Relaxed point defects in CrV6Ir (I4/mmm)

Each is one defect in a periodic cell, named by the atoms that it adds and removes. Nearby atoms may have rearranged, and its site needn't be the most stable one. Unless it was free, the lattice is the bulk crystal's, which may come from another functional.

One V vacancy (Cr10Ir10V59, net moment 0.7 μB), relaxed in r2SCAN:
79
Lattice="-4.1787 8.3574 0 8.3574 4.1787 0 4.1787 4.1787 -11.9483" pbc="T T T"
Cr 4.182 4.194 -11.939
Ir 6.278 6.256 -11.94
Cr 8.349 8.361 -11.947
Ir 10.44 10.433 -11.94
V 2.154 8.351 -10.487
V 6.205 8.353 -10.488
V 4.178 10.402 -10.478
Cr 4.18 6.298 -10.404
V 8.358 6.28 -10.437
V 10.455 8.357 -10.441
V 8.357 10.446 -10.434
V 2.093 12.535 -10.439
V 6.259 12.538 -10.438
V 8.36 14.621 -10.442
V 4.182 4.197 -8.997
V 2.104 6.272 -8.951
V 4.179 8.339 -8.97
V 8.357 8.359 -8.989
V 2.097 10.438 -8.951
V 4.179 12.54 -8.987
V 8.357 12.534 -8.992
V 6.255 6.275 -8.95
V 6.258 10.44 -8.948
V 6.272 14.628 -8.931
V 2.092 4.181 -7.476
V 4.18 6.268 -7.472
V 8.357 6.271 -7.477
V 2.088 8.357 -7.491
V 6.271 8.358 -7.486
V 0.004 10.446 -7.481
V 4.178 10.449 -7.487
V 8.357 10.447 -7.481
V 2.09 12.538 -7.481
V 6.267 12.537 -7.479
Cr 2.091 2.093 -5.969
Ir 4.183 4.18 -5.976
Cr 2.091 6.268 -5.977
Cr 6.271 6.273 -5.975
Ir -0.001 8.359 -5.977
Ir 4.178 8.358 -5.978
Ir 8.359 8.36 -5.974
Cr 2.091 10.446 -5.983
Cr 6.267 10.445 -5.976
Ir 4.181 12.538 -5.974
V 2.092 4.181 -4.465
V 6.273 4.183 -4.472
V 0 6.273 -4.467
V 4.18 6.269 -4.468
V 8.361 6.267 -4.461
V 2.089 8.358 -4.476
V 6.267 8.358 -4.468
V 4.183 10.447 -4.475
V 0.001 10.452 -4.472
V 6.27 12.54 -4.468
V 2.084 2.1 -2.996
V 0.002 4.18 -2.987
V 4.183 4.182 -2.961
V 2.083 6.264 -3.005
V 6.282 6.276 -2.998
V -0.001 8.361 -2.962
V 4.179 8.356 -2.963
V 2.091 10.449 -3.022
V 6.274 10.44 -3.005
V 4.183 12.539 -2.953
V 2.041 4.18 -1.474
V 6.284 4.181 -1.508
V 0.001 6.212 -1.472
V 4.184 6.269 -1.514
V -2.092 8.36 -1.51
V 2.079 8.359 -1.515
V 6.321 8.356 -1.475
V 4.18 10.438 -1.515
V -0.002 10.459 -1.51
V 0.002 2.148 -1.435
Ir -2.102 6.28 -0.002
Ir 2.102 6.283 -0.002
Cr -0.003 8.354 -0.002
Cr 4.192 8.355 0
Ir 2.092 10.448 -0.002

One Cr vacancy (Cr9Ir10V60, net moment 0.6 μB), relaxed in r2SCAN:
79
Lattice="-4.1787 8.3574 0 8.3574 4.1787 0 4.1787 4.1787 -11.9483" pbc="T T T"
V 4.177 6.213 -10.478
V 10.502 8.356 -10.477
V 2.034 12.537 -10.477
V 8.358 14.681 -10.477
V 8.357 6.268 -10.432
V 2.089 8.358 -10.432
V 6.257 8.358 -10.436
V 8.357 10.436 -10.435
V 4.178 10.457 -10.434
V 6.278 12.536 -10.434
V 4.178 4.179 -8.957
V 4.176 8.359 -8.988
V 8.355 8.354 -8.988
V 4.18 12.538 -8.987
V 8.359 12.534 -8.988
V 2.094 6.26 -8.946
V 6.259 6.262 -8.945
V 6.268 10.447 -8.928
V 2.083 10.455 -8.944
V 6.275 14.631 -8.944
V 2.087 4.177 -7.484
V 4.176 6.271 -7.484
V 8.357 6.267 -7.477
V 2.089 8.357 -7.48
V 6.265 8.356 -7.476
V 0.001 10.444 -7.483
V 4.177 10.448 -7.474
V 8.359 10.444 -7.476
V 2.091 12.537 -7.482
V 6.27 12.537 -7.475
Cr 2.089 2.089 -5.974
Ir 4.178 4.177 -5.975
Cr 2.09 6.266 -5.979
Cr 6.267 6.265 -5.974
Ir 0.002 8.358 -5.974
Ir 4.179 8.357 -5.974
Ir 8.355 8.357 -5.974
Cr 2.091 10.449 -5.974
Cr 6.268 10.449 -5.969
Ir 4.18 12.537 -5.973
V 2.087 4.177 -4.474
V 6.266 4.178 -4.466
V -0.001 6.271 -4.472
V 4.181 6.266 -4.474
V 8.356 6.271 -4.465
V 2.092 8.359 -4.473
V 6.269 8.358 -4.469
V 0 10.447 -4.471
V 4.181 10.444 -4.465
V 6.271 12.538 -4.464
V 2.082 2.084 -3.004
V -0.002 4.181 -2.961
V 4.177 4.176 -2.961
V 2.09 6.268 -3.021
V 6.274 6.259 -3.004
V 0.003 8.36 -2.961
V 4.181 8.356 -2.961
V 2.099 10.453 -3.004
V 6.263 10.455 -3.002
V 4.179 12.536 -2.991
V 0 2.033 -1.471
V 2.079 4.179 -1.514
V 6.323 4.177 -1.471
V 0 6.279 -1.513
V 4.179 6.258 -1.514
V -2.144 8.358 -1.472
V 2.1 8.357 -1.513
V 6.268 8.357 -1.516
V 0 10.447 -1.517
V 4.18 10.502 -1.47
Ir 2.103 2.104 0
Cr -0.001 4.171 0
Cr 4.187 4.177 0.001
Ir -2.074 6.255 0
Ir 2.089 6.268 0
Ir 6.253 6.281 0
Cr -0.008 8.359 -0.001
Cr 4.18 8.365 0
Ir 2.076 10.432 0

One Ir vacancy (Cr10Ir9V60, net moment 0.1 μB), relaxed in r2SCAN:
79
Lattice="-4.1787 8.3574 0 8.3574 4.1787 0 4.1787 4.1787 -11.9483" pbc="T T T"
Cr 8.358 8.357 -11.941
V 4.177 6.276 -10.443
V 8.358 6.267 -10.438
V 2.089 8.358 -10.438
V 6.261 8.356 -10.441
V 10.44 8.356 -10.442
V 8.359 10.443 -10.44
V 4.177 10.452 -10.441
V 2.097 12.538 -10.442
V 6.274 12.538 -10.443
V 8.36 14.618 -10.443
V 4.179 4.178 -9.035
V 4.174 8.355 -8.985
V 8.36 8.352 -8.984
V 4.177 12.541 -8.985
V 8.363 12.538 -8.984
V 2.099 6.257 -8.915
V 6.257 6.259 -8.916
V 6.268 10.447 -8.929
V 2.081 10.459 -8.916
V 6.281 14.635 -8.915
V 8.358 6.268 -7.48
V 6.263 8.348 -7.477
V 2.09 8.357 -7.48
V 8.366 10.441 -7.476
V 4.171 10.452 -7.476
V 6.274 12.545 -7.477
V 2.184 4.177 -7.402
V 4.178 6.174 -7.404
V 0.004 10.54 -7.403
V 1.996 12.539 -7.405
Cr 2.067 6.294 -5.973
Cr 6.294 6.289 -5.974
Ir 4.18 8.347 -5.974
Ir -0.002 8.368 -5.974
Ir 8.368 8.36 -5.973
Cr 2.111 10.421 -5.975
Cr 6.268 10.447 -5.974
Ir 4.168 12.534 -5.975
Cr 6.242 14.604 -5.974
V 2.183 4.176 -4.544
V 6.173 4.18 -4.547
V 4.175 6.174 -4.546
V 0.008 6.262 -4.472
V 8.356 6.268 -4.469
V 6.262 8.349 -4.472
V 2.089 8.357 -4.468
V 0.001 10.541 -4.545
V 4.17 10.452 -4.472
V 6.273 12.545 -4.472
V 2.1 2.098 -3.032
V 0.002 4.173 -2.963
V 2.098 6.256 -3.032
V 6.255 6.258 -3.033
V 0.005 8.36 -2.963
V 4.173 8.355 -2.964
V 6.268 10.446 -3.019
V 2.079 10.458 -3.033
V 4.176 12.542 -2.964
V 4.178 4.179 -2.913
V -0.001 2.091 -1.511
V 2.081 4.176 -1.506
V 6.274 4.18 -1.507
V 0.002 6.263 -1.507
V 4.176 6.275 -1.506
V -2.082 8.359 -1.507
V 2.09 8.357 -1.51
V 6.262 8.356 -1.505
V 0.002 10.439 -1.505
V 4.178 10.451 -1.508
Ir 2.089 2.089 0
Cr 0.001 4.178 0
Cr 8.357 4.179 -0.007
Ir -2.089 6.268 0
Ir 2.089 6.268 0
Ir 6.268 6.269 0
Cr -0.001 8.358 0
Cr 4.179 8.357 0
Ir 2.09 10.446 0
